Relaxed crystal structures

ZrBi (Fm-3m), relaxed in r2SCAN+rVV10:
{"group": "Fm-3m", "cell": {"a": 5.96}, "sites": [["Zr", "4a", 0, 0, 0], ["Bi", "4b", 0.5, 0.5, 0.5]]}
